Relaxed structures from a DFT study of interstitial H in amorphous In-Ga-Zn oxide (In:Ga:Zn = 4:1:1)

They can include metastable forms and reference structures, such as a clean host or a free molecule. Learned potentials proposed many of the starting structures, and made any amorphous part.

A periodic cell (Ga12HIn48O102Zn12, charge +1), relaxed in HSE06:
175
Lattice="13.1759 0 0 0 13.1759 0 0 0 13.1759" pbc="T T T"
In 7.979 10.436 0.096
O 1.645 6.647 0.192
In 10.774 12.483 0.232
O 2.601 1.507 0.369
O 3.967 11.126 0.452
In 7.6 7.241 0.646
O 6.25 8.889 0.621
O 9.181 5.894 0.664
O 1.251 9.313 0.663
O 12.013 10.87 0.683
O 5.041 0.739 0.784
O 11.83 1.137 0.768
O 12.069 4.885 0.915
O 1.301 12.437 0.883
O 12.317 7.469 1.117
O 8.961 8.926 1.098
In 10.993 9.047 1.074
O 7.929 1.301 1.164
O 6.552 11.541 1.171
O 0.901 3.096 1.296
O 9.258 11.8 1.437
O 4.31 3.432 1.538
Ga 0.512 10.908 1.469
In 3.246 12.912 1.588
O 3.881 6.5 1.683
In 6.014 2.217 1.979
Ga 2.59 2.717 1.961
In 2.176 7.743 1.985
In 5.139 10.095 2.032
In 12.189 3.019 2.182
Zn 7.502 12.813 2.275
Ga 12.379 6.094 2.432
Zn 8.992 2.207 2.519
In 8.921 5.207 2.618
O 7.342 6.602 2.702
O 7.449 3.526 2.814
O 10.257 3.579 2.786
O 3.4 9.132 2.909
O 2.988 1.253 3.101
In 4.302 5.107 3.075
O 11.084 9.507 3.14
O 0.805 6.855 3.207
O 4.102 11.754 3.19
O 10.71 6.363 3.343
O 0.861 10.705 3.257
In 9.521 10.87 3.319
O 2.534 3.944 3.474
O 6.264 0.829 3.602
O 9.254 0.752 3.703
O 12.282 1.687 3.748
O 12.687 4.596 3.665
O 5.931 9.086 3.798
O 7.734 11.596 3.987
Ga 7.212 7.76 4.079
Zn 2.629 10.683 4.14
O 11.094 11.943 4.199
Ga 10.955 0.565 4.376
O 8.598 8.979 4.402
In 1.339 5.36 4.538
In 10.422 8.019 4.515
O 5.234 4.18 4.619
Zn 10.832 4.571 4.6
Zn 4.185 8.3 4.632
In 12.527 10.515 4.637
In 4.621 13.066 4.734
O 3.614 6.363 4.813
In 2.561 2.282 4.886
In 7.178 3.609 4.901
O 8.857 4.943 4.88
H 1.581 8.454 4.873
In 7.809 0.28 5.169
O 12.25 8.529 5.36
O 2.251 8.904 5.409
In 6.788 10.344 5.381
O 1.088 1.046 5.686
In 12.764 2.482 5.68
O 6.838 7.068 5.779
O 3.074 11.776 5.844
O 4.209 1.604 5.883
O 1.353 3.688 5.877
O 11.046 1.403 6.024
O 6.132 12.314 6.039
O 7.745 2.1 6.128
O 11.737 4.249 6.321
O 5.059 9.447 6.291
In 4.784 5.277 6.386
O 1.028 6.27 6.463
O 13.11 11.252 6.457
O 10.044 7.245 6.551
O 9.044 12.698 6.655
In 8.367 5.818 6.765
O 6.68 4.509 6.947
In 12.307 7.215 6.89
In 1.432 12.679 6.919
In 2.302 7.74 7.183
O 7.773 9.705 7.233
O 10.317 10.051 7.316
Zn 3.898 10.665 7.314
Zn 1.599 4.589 7.558
O 4.375 6.959 7.598
In 6.173 8.158 7.571
Ga 4.055 2.036 7.683
Ga 9.289 8.557 7.703
In 10.361 0.817 7.817
O 3.698 3.906 7.76
Zn 12.161 10.254 7.779
Ga 8.989 11.31 7.815
Zn 6.093 12.788 7.927
O 9.297 4.408 8.046
Ga 11.151 4.475 8.034
In 7.483 2.867 8.051
O 0.165 8.508 8.25
O 2.757 0.978 8.375
O 5.769 1.531 8.381
O 7.953 7.164 8.444
O 11.985 6.052 8.527
O 2.908 9.226 8.502
O 12.372 0.975 8.581
O 4.63 11.75 8.78
O 1.206 11.914 8.819
O 7.569 11.873 9.023
O 10.274 12.2 9.039
O 8.956 1.653 9.133
O 2.136 6.415 9.104
O 1.263 3.849 9.293
O 11.37 3.414 9.507
O 9.855 8.493 9.513
O 5.657 8.755 9.589
In 1.214 9.937 9.61
In 3.825 7.627 9.686
Zn 6.048 10.744 9.705
In 0.221 6.822 9.836
In 0.01 2.382 9.914
O 12.306 10.56 9.907
In 2.881 12.787 9.949
O 7.335 3.733 10.02
In 3.136 4.36 9.983
In 12.457 12.619 9.959
In 9.413 3.697 10.22
Ga 8.755 7.164 10.205
Zn 5.783 1.438 10.326
In 8.913 12.929 10.459
O 4.487 5.83 10.567
O 4.651 3.063 10.716
O 9.66 5.718 10.888
In 10.667 9.768 10.881
O 2.441 10.996 10.934
O 0.829 0.554 10.966
O 0.929 8.413 11.099
O 4.394 0.352 11.262
In 6.122 4.635 11.363
O 10.921 0.214 11.485
O 7.261 0.599 11.496
O 7.922 7.938 11.64
O 6.388 10.694 11.634
O 12.783 6.067 11.7
In 5.94 8.534 11.735
O 3.843 8.204 11.844
O 9.436 11.151 11.848
O 12.912 2.854 11.962
O 9.385 2.774 12.118
O 2.703 4.365 12.171
O 11.302 8.333 12.212
Zn 11.136 2.076 12.314
In 2.752 9.872 12.521
Ga 7.812 1.989 12.637
In 4.221 2.313 12.611
In 10.838 6.101 12.633
In 5.516 12.338 12.619
O 5.966 6.225 12.7
Ga 0.213 7.747 12.708
O 6.334 3.068 12.846
In 3.75 6.169 12.793
In 0.7 4.583 12.89
In 0.644 1.081 13.03

A periodic cell (Ga12HIn48O102Zn12, charge +1), relaxed in r2SCAN:
175
Lattice="13.1759 0 0 0 13.1759 0 0 0 13.1759" pbc="T T T"
In 7.954 10.326 0.035
O 1.598 6.736 0.219
In 10.663 12.566 0.15
O 0.98 9.497 0.327
O 2.625 1.498 0.399
O 3.972 11.296 0.39
O 6.262 8.844 0.504
O 9.14 5.795 0.635
In 7.57 7.171 0.596
O 5.098 0.727 0.793
O 11.765 1.197 0.773
O 11.828 10.955 0.77
O 12.063 4.98 0.98
O 1.209 12.572 1.025
O 8.942 8.822 1.066
O 6.539 11.453 1.136
O 7.979 1.244 1.167
In 10.943 9.051 1.179
O 0.904 3.092 1.288
O 12.491 7.69 1.35
Ga 0.397 11.005 1.31
O 9.199 11.844 1.393
O 4.143 6.35 1.548
O 3.431 8.832 1.526
O 4.326 3.399 1.554
In 3.26 12.906 1.586
H 4.029 7.327 1.721
In 5.12 10.03 1.929
In 6.045 2.188 1.978
Ga 2.597 2.686 1.99
In 1.539 8.26 2.09
In 12.206 3.066 2.201
Zn 7.416 12.73 2.216
Zn 9.079 2.059 2.531
Ga 12.359 6.128 2.512
In 8.898 5.138 2.604
O 7.212 6.441 2.636
O 7.515 3.408 2.835
O 10.259 3.509 2.818
O 0.9 10.312 3.005
In 4.371 5.02 3.073
O 3.069 1.216 3.153
O 0.819 6.771 3.207
O 4.037 11.599 3.204
O 10.64 6.404 3.315
O 10.95 9.646 3.26
In 9.814 11.409 3.331
O 2.53 3.917 3.47
O 6.326 0.722 3.577
O 9.516 0.573 3.708
O 5.695 8.925 3.733
O 12.488 1.769 3.782
O 12.672 4.605 3.77
Ga 7.015 7.584 4.027
O 7.859 11.534 3.958
Zn 2.618 10.739 4.27
O 11.54 12.058 4.329
Ga 11.21 0.675 4.494
In 10.272 8.07 4.52
O 8.349 8.779 4.46
O 5.21 3.99 4.628
Zn 10.812 4.6 4.594
In 1.524 5.485 4.598
In 12.635 10.298 4.576
In 4.648 13.011 4.725
O 3.689 6.247 4.763
In 2.649 2.327 4.941
In 7.191 3.519 4.909
O 8.862 4.891 4.868
O 2.469 8.936 4.867
Zn 4.238 8.158 4.997
In 7.878 0.187 5.147
O 12.237 8.334 5.299
In 6.88 10.219 5.29
In 12.886 2.739 5.661
O 6.694 6.872 5.736
O 1.112 1.136 5.786
O 4.256 1.528 5.928
O 3.108 11.825 5.902
O 1.494 3.834 5.959
O 6.201 12.224 6
O 11.127 1.665 6.061
O 7.848 1.997 6.092
O 5.164 9.432 6.319
O 11.776 4.528 6.361
In 4.838 5.207 6.399
O 1.093 6.492 6.442
O 0.376 10.691 6.434
O 9.998 7.187 6.517
In 1.484 8.632 6.645
O 9.248 12.655 6.56
In 8.351 5.75 6.756
In 12.193 6.856 6.771
O 6.727 4.375 6.926
In 1.516 12.768 7.033
O 7.857 9.662 7.243
O 10.385 10.024 7.2
Zn 3.938 10.601 7.324
Zn 1.733 4.869 7.614
O 4.579 6.849 7.61
In 6.251 8.099 7.586
Ga 4.064 1.994 7.724
Ga 9.36 8.532 7.691
In 10.457 0.816 7.802
O 3.774 3.849 7.791
Zn 12.168 10.12 7.812
Ga 9.046 11.286 7.757
Zn 6.069 12.725 7.88
In 7.498 2.744 8.021
O 9.28 4.306 8.042
Ga 11.128 4.394 8.089
O 13.164 8.423 8.185
O 2.747 9.2 8.274
O 2.777 0.896 8.419
O 5.783 1.447 8.377
O 8.004 7.104 8.43
O 12.475 0.842 8.518
O 11.832 6.007 8.622
O 4.628 11.707 8.778
O 1.192 11.854 8.858
O 7.593 11.856 8.942
O 10.313 12.142 9.008
O 8.972 1.562 9.108
O 1.265 3.719 9.169
O 2.082 6.19 9.17
In 3.717 7.541 9.394
O 11.343 3.223 9.468
O 9.947 8.438 9.483
O 5.598 8.765 9.509
In 1.251 9.887 9.698
Zn 6.077 10.709 9.669
In 0.171 6.741 9.785
In 0.057 2.295 9.895
O 12.315 10.485 9.946
O 7.284 3.541 10.03
In 3.081 4.303 9.997
In 12.45 12.552 9.987
In 2.913 12.695 10.022
In 9.373 3.6 10.202
Ga 8.793 7.133 10.171
Zn 5.827 1.467 10.325
In 8.901 12.884 10.405
O 4.458 5.807 10.509
O 4.631 3.037 10.719
O 9.61 5.634 10.851
In 10.67 9.693 10.934
O 0.82 0.507 11.016
O 0.859 8.293 10.987
O 2.52 10.887 11.01
O 4.423 0.372 11.25
In 6.087 4.622 11.292
O 10.904 0.267 11.419
O 7.277 0.573 11.507
O 8.001 8.001 11.572
O 3.804 8.167 11.638
In 5.928 8.414 11.599
O 6.409 10.663 11.582
O 12.716 6.034 11.715
O 9.445 11.136 11.833
O 12.925 2.894 11.948
O 9.39 2.789 12.144
O 2.681 4.367 12.19
Zn 11.157 2.13 12.283
O 11.313 8.262 12.315
O 6.004 6.28 12.545
Ga 7.822 1.977 12.649
In 4.246 2.308 12.629
In 10.78 6.007 12.593
In 5.564 12.341 12.565
In 3.632 6.264 12.653
Ga 0.142 7.794 12.658
In 2.902 9.753 12.679
O 6.359 3.079 12.86
In 0.706 4.659 12.934
In 0.626 1.157 13.067

A periodic cell (Ga12HIn48O102Zn12, charge +1), relaxed in HSE06:
175
Lattice="13.1759 0 0 0 13.1759 0 0 0 13.1759" pbc="T T T"
In 7.952 10.313 0.019
O 1.585 6.774 0.216
In 10.677 12.556 0.163
O 0.997 9.517 0.311
O 2.621 1.506 0.384
O 3.974 11.293 0.392
O 6.269 8.831 0.496
O 9.155 5.808 0.625
In 7.576 7.164 0.577
O 5.098 0.708 0.801
O 11.771 1.183 0.782
O 11.842 10.958 0.78
O 12.075 5.013 0.977
O 8.957 8.821 1.019
O 1.216 12.575 1.029
O 6.549 11.433 1.129
O 7.968 1.25 1.174
In 10.943 9.07 1.176
O 0.899 3.095 1.287
O 12.491 7.723 1.348
Ga 0.412 11.006 1.314
O 9.215 11.849 1.399
O 3.438 8.831 1.517
O 4.333 3.371 1.579
O 4.113 6.323 1.558
In 3.254 12.901 1.585
H 4.031 7.295 1.733
In 5.125 10.015 1.919
In 6.055 2.18 1.989
Ga 2.594 2.679 1.98
In 1.546 8.238 2.036
In 12.23 3.103 2.232
Zn 7.418 12.718 2.214
Zn 9.084 2.066 2.537
Ga 12.362 6.163 2.507
In 8.917 5.148 2.59
O 7.264 6.47 2.624
O 7.527 3.409 2.833
O 10.271 3.524 2.792
O 0.905 10.304 3.004
O 3.012 1.204 3.134
In 4.336 4.997 3.086
O 0.835 6.789 3.201
O 4.042 11.609 3.2
O 10.638 6.428 3.309
O 10.938 9.656 3.259
In 9.82 11.418 3.33
O 2.517 3.898 3.478
O 6.323 0.711 3.572
O 9.521 0.585 3.722
O 5.707 8.926 3.725
O 12.471 1.821 3.829
O 12.668 4.655 3.753
Ga 7.032 7.595 4.02
O 7.88 11.54 3.977
Zn 2.629 10.728 4.26
O 11.546 12.06 4.311
Ga 11.216 0.674 4.497
In 10.271 8.079 4.515
O 8.358 8.789 4.468
O 5.253 4.031 4.619
Zn 10.826 4.61 4.592
In 1.496 5.472 4.59
In 12.638 10.3 4.56
In 4.663 13.001 4.727
O 3.675 6.223 4.771
In 2.581 2.284 4.919
In 7.214 3.54 4.9
O 8.875 4.899 4.864
O 2.505 8.948 4.918
Zn 4.255 8.136 4.997
In 7.883 0.193 5.15
O 12.217 8.353 5.3
In 6.903 10.219 5.298
In 12.865 2.697 5.749
O 6.718 6.885 5.728
O 1.086 1.103 5.818
O 4.214 1.526 5.888
O 1.459 3.809 5.944
O 3.132 11.813 5.899
O 6.208 12.227 5.994
O 11.125 1.612 6.09
O 7.819 2.004 6.08
O 5.204 9.418 6.317
O 11.762 4.494 6.373
In 4.842 5.192 6.395
O 1.076 6.485 6.428
O 0.384 10.69 6.41
O 10.006 7.196 6.517
O 9.219 12.657 6.583
In 8.356 5.76 6.746
In 1.49 8.62 6.651
In 12.196 6.879 6.767
O 6.739 4.386 6.919
In 1.561 12.734 7.025
O 7.866 9.665 7.25
O 10.384 10.033 7.233
Zn 3.958 10.568 7.308
Zn 1.736 4.83 7.61
O 4.601 6.837 7.599
In 6.264 8.086 7.584
Ga 4.069 1.992 7.689
Ga 9.366 8.535 7.697
In 10.43 0.802 7.825
O 3.77 3.84 7.767
Zn 12.183 10.135 7.79
Ga 9.041 11.285 7.774
Zn 6.086 12.722 7.883
In 7.499 2.76 8.011
O 9.269 4.33 8.05
Ga 11.111 4.423 8.103
O 13.169 8.433 8.169
O 2.744 9.181 8.282
O 2.829 0.85 8.391
O 5.786 1.457 8.362
O 8.016 7.111 8.419
O 12.417 0.881 8.58
O 11.859 6.022 8.604
O 4.652 11.676 8.764
O 1.207 11.866 8.856
O 7.593 11.851 8.959
O 10.295 12.149 9.024
O 8.958 1.579 9.104
O 1.29 3.664 9.17
O 2.073 6.175 9.164
In 3.724 7.512 9.373
O 11.325 3.282 9.501
O 9.93 8.452 9.499
O 5.6 8.736 9.509
In 1.258 9.904 9.695
Zn 6.098 10.68 9.672
In 0.179 6.757 9.777
In 0.013 2.326 9.936
O 12.324 10.514 9.945
O 7.262 3.555 10.029
In 3.058 4.302 10.024
In 12.45 12.572 10.005
In 2.988 12.653 9.974
In 9.35 3.612 10.21
Ga 8.789 7.132 10.167
Zn 5.836 1.489 10.315
In 8.9 12.882 10.42
O 4.446 5.796 10.501
O 4.598 3.033 10.753
O 9.618 5.644 10.848
In 10.69 9.704 10.923
O 0.752 0.534 11.044
O 0.84 8.314 10.966
O 2.54 10.889 10.996
O 4.45 0.349 11.239
In 6.056 4.61 11.303
O 10.865 0.254 11.445
O 7.286 0.572 11.507
O 7.962 7.96 11.562
O 3.799 8.163 11.639
In 5.913 8.394 11.601
O 6.399 10.65 11.59
O 12.715 6.058 11.706
O 9.444 11.109 11.83
O 12.897 2.916 11.974
O 9.373 2.789 12.138
O 2.634 4.432 12.181
Zn 11.136 2.12 12.313
O 11.324 8.283 12.31
In 4.272 2.246 12.636
In 10.784 6.026 12.582
O 5.981 6.26 12.553
Ga 0.133 7.816 12.641
In 5.565 12.323 12.571
Ga 7.819 1.969 12.653
In 3.615 6.277 12.659
In 2.913 9.761 12.669
O 6.345 3.056 12.85
In 0.681 4.674 12.932
In 0.616 1.165 13.078

A periodic cell (Ga12HIn48O102Zn12, charge +1), relaxed in r2SCAN:
175
Lattice="13.1759 0 0 0 13.1759 0 0 0 13.1759" pbc="T T T"
In 7.968 10.325 0.024
O 1.541 6.664 0.127
In 10.707 12.54 0.173
O 4.04 11.356 0.28
O 2.653 1.469 0.405
O 0.911 9.328 0.431
O 6.264 8.848 0.517
O 9.107 5.763 0.649
In 7.554 7.16 0.593
O 5.135 0.75 0.779
O 11.811 1.156 0.809
O 11.882 10.963 0.823
O 1.292 12.437 0.867
O 12.053 4.8 0.981
O 8.954 8.799 1.007
O 12.105 7.359 1.08
In 10.958 9.082 1.095
O 6.577 11.47 1.121
O 8.015 1.234 1.17
O 0.926 3.035 1.304
Ga 0.462 10.908 1.378
O 9.229 11.816 1.4
In 3.293 12.878 1.547
O 4.33 3.384 1.55
O 3.784 6.398 1.642
O 3.267 9.284 1.638
In 2.106 7.688 1.944
In 5.162 10.05 1.911
In 6.059 2.197 1.977
Ga 2.615 2.662 2.006
In 12.228 2.992 2.236
Zn 7.442 12.737 2.219
Ga 12.31 6.054 2.464
Zn 9.088 2.053 2.553
In 8.878 5.118 2.617
O 7.178 6.431 2.641
O 7.53 3.394 2.841
O 10.275 3.486 2.873
In 4.356 5.06 3.03
O 0.738 6.814 3.13
O 3.068 1.183 3.171
O 10.957 9.595 3.209
O 0.885 10.666 3.151
O 4.114 11.629 3.169
In 9.799 11.348 3.339
O 10.629 6.335 3.354
O 2.531 3.896 3.487
O 6.347 0.739 3.581
O 9.504 0.555 3.715
O 5.697 8.941 3.74
O 12.5 1.705 3.837
O 12.687 4.585 3.767
Ga 6.988 7.577 4.029
O 7.848 11.522 3.966
Zn 2.627 10.708 4.094
Ga 11.181 0.631 4.521
In 1.455 5.465 4.546
In 10.261 8.04 4.491
O 8.338 8.755 4.472
In 12.617 10.267 4.546
O 11.44 11.997 4.457
O 5.228 4.062 4.59
Zn 10.795 4.568 4.599
O 3.638 6.279 4.748
In 4.649 13.017 4.692
In 7.174 3.505 4.915
O 8.83 4.887 4.883
O 2.469 8.966 4.883
In 2.632 2.312 4.951
Zn 4.225 8.187 4.968
In 7.871 0.186 5.151
O 12.208 8.334 5.302
In 6.859 10.215 5.291
In 12.871 2.687 5.717
O 6.635 6.876 5.748
O 3.119 11.796 5.837
O 1.145 1.131 5.912
O 4.285 1.546 5.909
O 1.461 3.812 5.953
O 6.184 12.232 5.996
O 11.116 1.616 6.094
O 7.867 2 6.102
In 4.865 5.306 6.338
O 5.152 9.435 6.331
O 11.755 4.493 6.357
O 1.079 6.46 6.411
O 0.322 10.674 6.443
O 9.975 7.174 6.511
In 1.502 8.576 6.628
O 9.192 12.648 6.606
In 12.183 6.843 6.746
In 8.314 5.762 6.754
In 1.391 12.525 6.817
O 6.709 4.366 6.934
O 10.341 10.015 7.179
O 7.819 9.665 7.255
Zn 3.928 10.619 7.299
Ga 4.268 2.151 7.645
Zn 1.799 4.818 7.594
O 4.538 6.869 7.65
In 6.206 8.12 7.634
O 3.82 3.945 7.728
Ga 9.324 8.521 7.674
In 10.422 0.763 7.824
Zn 12.119 10.073 7.783
Ga 8.994 11.26 7.78
Zn 6.077 12.744 7.867
In 7.59 2.783 8.037
O 9.259 4.334 8.067
Ga 11.096 4.414 8.076
O 13.16 8.407 8.152
O 2.733 9.185 8.272
O 5.867 1.485 8.367
O 7.977 7.112 8.437
O 12.404 0.887 8.582
O 2.934 1.196 8.559
O 11.812 6.021 8.597
H 2.259 1.912 8.718
O 4.575 11.773 8.756
O 1.317 11.944 8.795
O 7.548 11.874 8.958
O 10.267 12.072 9.049
O 1.477 3.37 9.066
O 9.01 1.577 9.153
O 2.009 6.075 9.187
In 3.653 7.524 9.437
O 11.348 3.338 9.52
O 9.88 8.497 9.478
O 5.514 8.809 9.534
In 1.266 9.915 9.659
Zn 6.022 10.745 9.669
In 0.113 6.779 9.788
O 12.368 10.536 9.835
In 13.145 2.348 9.956
In 3.087 4.307 10.043
In 12.514 12.585 10.006
O 7.321 3.589 10.057
In 2.918 12.721 10.054
Ga 8.78 7.162 10.195
Zn 5.849 1.51 10.32
In 9.397 3.694 10.281
In 8.897 12.896 10.427
O 4.442 5.84 10.544
O 4.676 3.078 10.728
In 10.676 9.821 10.825
O 9.641 5.712 10.919
O 0.892 8.303 10.95
O 0.892 0.534 10.988
O 2.442 10.921 11.029
O 4.447 0.407 11.221
In 6.109 4.648 11.324
O 10.975 0.253 11.44
O 7.283 0.596 11.512
O 7.881 7.943 11.573
In 5.852 8.481 11.63
O 6.434 10.68 11.567
O 12.688 6.026 11.697
O 3.752 8.19 11.734
O 9.442 11.182 11.835
O 12.927 2.858 11.983
O 9.413 2.778 12.167
O 2.678 4.317 12.196
O 11.361 8.439 12.184
Zn 11.159 2.113 12.364
In 5.624 12.388 12.541
In 4.252 2.331 12.636
Ga 0.113 7.823 12.629
Ga 7.837 1.987 12.669
In 10.822 6.089 12.721
In 3.683 6.222 12.715
O 5.932 6.221 12.663
In 2.811 9.836 12.733
O 6.383 3.091 12.878
In 0.684 4.617 12.936
In 0.666 1.096 13.075

A periodic cell (Ga12HIn48O102Zn12, charge +1), relaxed in HSE06:
175
Lattice="13.1759 0 0 0 13.1759 0 0 0 13.1759" pbc="T T T"
In 7.962 10.33 0.014
O 1.542 6.694 0.121
In 10.721 12.536 0.185
O 4.026 11.351 0.293
O 2.653 1.473 0.394
O 0.922 9.37 0.391
O 6.269 8.842 0.506
O 9.133 5.79 0.64
In 7.56 7.159 0.572
O 5.134 0.733 0.789
O 11.817 1.155 0.805
O 11.879 10.962 0.836
O 1.281 12.46 0.891
O 12.074 4.824 0.979
O 8.963 8.81 0.955
O 12.116 7.385 1.083
In 10.955 9.087 1.094
O 6.576 11.453 1.121
O 8.002 1.245 1.175
O 0.925 3.034 1.302
Ga 0.466 10.915 1.374
O 9.236 11.833 1.401
O 4.335 3.351 1.575
O 3.772 6.347 1.643
O 3.285 9.242 1.612
In 3.281 12.875 1.552
In 2.128 7.657 1.936
In 5.158 10.036 1.905
In 6.071 2.188 1.985
Ga 2.609 2.649 2.004
In 12.243 3.019 2.247
Zn 7.436 12.731 2.218
Ga 12.32 6.079 2.46
Zn 9.087 2.063 2.558
In 8.894 5.13 2.6
O 7.238 6.466 2.628
O 7.536 3.401 2.84
O 10.281 3.504 2.843
In 4.323 5.029 3.047
O 0.765 6.807 3.127
O 0.877 10.649 3.148
O 3.021 1.169 3.162
O 10.936 9.597 3.206
O 4.102 11.63 3.169
O 10.635 6.352 3.349
In 9.794 11.351 3.33
O 2.522 3.872 3.503
O 6.338 0.729 3.578
O 9.496 0.572 3.728
O 5.709 8.944 3.735
O 12.686 4.612 3.751
O 12.469 1.744 3.859
Ga 7.005 7.588 4.023
O 7.863 11.527 3.981
Zn 2.616 10.707 4.106
O 11.434 11.999 4.425
Ga 11.174 0.629 4.523
In 10.258 8.041 4.487
O 8.348 8.763 4.482
In 12.604 10.269 4.533
O 5.268 4.095 4.585
Zn 10.806 4.583 4.587
In 1.439 5.445 4.551
In 4.654 13.005 4.693
O 3.632 6.26 4.755
In 2.577 2.269 4.942
In 7.199 3.531 4.909
O 8.841 4.902 4.878
O 2.495 8.976 4.928
Zn 4.24 8.174 4.973
In 7.871 0.193 5.154
O 12.189 8.347 5.296
In 6.875 10.216 5.295
O 6.652 6.886 5.739
In 12.848 2.662 5.759
O 3.119 11.796 5.841
O 1.113 1.099 5.921
O 4.236 1.529 5.892
O 1.431 3.784 5.949
O 6.185 12.237 5.987
O 11.12 1.571 6.117
O 7.834 2.009 6.094
In 4.879 5.303 6.332
O 5.182 9.433 6.331
O 11.742 4.463 6.359
O 1.064 6.454 6.398
O 0.31 10.684 6.42
O 9.985 7.186 6.516
In 1.511 8.556 6.638
O 9.172 12.657 6.62
In 8.324 5.773 6.747
In 12.187 6.868 6.746
In 1.391 12.497 6.808
O 6.728 4.382 6.927
O 10.339 10.025 7.215
O 7.825 9.669 7.255
Zn 3.937 10.603 7.29
Ga 4.259 2.15 7.623
Zn 1.817 4.782 7.595
O 4.566 6.866 7.639
In 6.221 8.119 7.63
O 3.817 3.941 7.691
Ga 9.327 8.527 7.683
In 10.404 0.76 7.844
Zn 12.129 10.085 7.776
Ga 8.99 11.268 7.788
Zn 6.086 12.747 7.866
In 7.586 2.8 8.033
O 9.259 4.353 8.07
Ga 11.092 4.429 8.081
O 13.163 8.411 8.133
O 2.728 9.166 8.281
O 5.862 1.5 8.356
O 7.989 7.121 8.426
O 12.372 0.901 8.625
O 2.956 1.204 8.584
O 11.852 6.019 8.58
O 4.586 11.763 8.746
H 2.283 1.91 8.76
O 1.334 11.945 8.787
O 7.547 11.871 8.965
O 8.992 1.589 9.145
O 1.49 3.356 9.1
O 10.253 12.094 9.057
O 2.016 6.069 9.182
In 3.672 7.502 9.416
O 11.341 3.358 9.527
O 9.868 8.505 9.494
O 5.519 8.793 9.53
In 1.273 9.927 9.662
Zn 6.026 10.735 9.669
In 0.132 6.777 9.786
O 12.371 10.559 9.839
In 13.132 2.359 9.967
O 7.316 3.624 10.049
In 12.499 12.598 10.028
In 2.942 12.699 10.033
In 3.068 4.31 10.081
Ga 8.781 7.154 10.191
Zn 5.829 1.504 10.312
In 9.388 3.706 10.281
In 8.889 12.892 10.433
O 4.439 5.829 10.538
O 4.651 3.071 10.761
In 10.689 9.818 10.827
O 9.661 5.718 10.913
O 0.875 8.315 10.927
O 0.858 0.536 11.001
O 2.463 10.916 11.02
O 4.454 0.381 11.221
In 6.09 4.634 11.329
O 10.953 0.234 11.461
O 7.285 0.591 11.509
O 7.846 7.897 11.557
In 5.848 8.481 11.627
O 6.419 10.676 11.575
O 12.698 6.042 11.695
O 3.763 8.182 11.735
O 9.436 11.161 11.824
O 12.922 2.868 11.985
O 9.403 2.766 12.148
O 2.653 4.367 12.201
O 11.373 8.451 12.187
Zn 11.154 2.106 12.367
Ga 0.121 7.849 12.624
In 5.608 12.37 12.553
Ga 7.834 1.977 12.665
In 4.277 2.291 12.654
In 10.839 6.107 12.713
In 3.689 6.228 12.719
O 5.922 6.193 12.67
In 2.823 9.828 12.724
O 6.375 3.071 12.869
In 0.677 4.633 12.935
In 0.664 1.106 13.077
